Relaxed point defects in SrAuO2 (C2/m)

Each is one defect in a periodic cell, named by the atoms that it adds and removes. Nearby atoms may have rearranged, and its site needn't be the most stable one. Unless it was free, the lattice is the bulk crystal's, which may come from another functional.

One O vacancy (Au24O47Sr24, charge +2), loosely relaxed in r2SCAN:
95
Lattice="-7.0878 -9.8547 -0.006 7.0878 -9.8547 0.006 -7.0842 0 10.8641" pbc="T T T"
O 1.748 -14.83 0.826
O -1.772 -9.719 0.832
O 1.775 -5.032 0.839
O 5.331 -9.768 0.851
Au 0.001 -14.929 1.809
Au -3.527 -14.818 1.815
O -3.539 -12.78 1.803
O 3.541 -12.78 1.815
O 0.003 -11.674 1.81
Au -3.541 -9.788 1.814
Au 3.546 -9.788 1.807
Au -7.083 -9.678 1.802
Au 0.003 -9.662 1.81
O 0.003 -7.384 1.812
O -3.594 -6.987 1.808
O 3.598 -6.987 1.814
Au 0.003 -5.091 1.81
Au -3.558 -4.963 1.798
O 0.002 -3.095 1.811
O -1.745 -14.829 2.791
O -5.327 -9.767 2.773
O 1.777 -9.714 2.791
O -1.771 -5.029 2.779
Sr -5.284 -12.285 3.627
Sr -1.765 -12.314 3.629
Sr 1.808 -12.216 3.638
Sr -1.772 -2.506 3.633
Sr -1.844 -17.274 3.718
Sr -1.81 -7.441 3.657
Sr -5.265 -7.347 3.725
Sr 1.789 -7.336 3.677
O -5.329 -14.737 4.433
O -8.878 -9.878 4.427
O -1.766 -9.875 4.43
O -5.32 -4.867 4.41
Au -3.547 -19.703 5.442
O -3.531 -16.781 5.44
Au -7.093 -14.756 5.43
Au -3.535 -14.747 5.422
Au 0.003 -14.747 5.412
O -3.537 -12.723 5.417
O -7.077 -11.874 5.403
O 0.016 -11.875 5.429
Au -3.539 -9.85 5.414
Au -7.087 -9.847 5.408
Au 0.008 -9.847 5.436
O -7.096 -7.811 5.406
O -0.005 -7.814 5.424
O -3.558 -6.927 5.438
Au -3.544 -4.893 5.422
O -3.528 -2.87 5.417
O -1.757 -14.757 6.417
O -5.304 -9.83 6.402
O 1.78 -9.831 6.445
O -1.77 -4.911 6.428
Sr -5.323 -17.218 7.226
Sr -8.852 -12.299 7.233
Sr -5.316 -12.293 7.236
Sr -1.764 -12.292 7.245
Sr -1.763 -7.381 7.227
Sr -5.316 -2.447 7.245
Sr -8.845 -7.364 7.255
Sr -5.316 -7.385 7.262
O -8.863 -9.832 8.046
O -5.32 -14.759 8.066
O -1.773 -9.83 8.078
O -5.307 -4.916 8.056
Au -10.622 -9.851 9.048
O -10.637 -6.931 9.042
Au -7.073 -4.906 9.046
O -7.072 -17.669 9.077
Au -7.08 -14.752 9.072
Au -3.544 -14.751 9.061
O -10.638 -12.728 9.059
O -3.542 -12.728 9.065
O -7.095 -11.879 9.053
Au -7.09 -9.851 9.053
Au -3.538 -9.854 9.066
Au 0.004 -9.851 9.08
O -7.076 -7.818 9.063
O -3.52 -6.931 9.051
Au -3.534 -4.897 9.064
O -7.091 -2.023 9.073
O -8.836 -4.888 10.044
O -8.845 -14.727 10.068
O -12.382 -9.881 10.053
O -5.311 -9.878 10.05
Sr -8.887 -12.219 10.846
Sr -12.325 -7.422 10.763
Sr -5.272 -7.445 10.828
Sr -1.814 -7.351 10.764
Sr -8.869 -7.34 10.81
Sr -5.311 -2.511 10.848
Sr -5.314 -12.316 10.853
Sr -1.797 -12.289 10.855
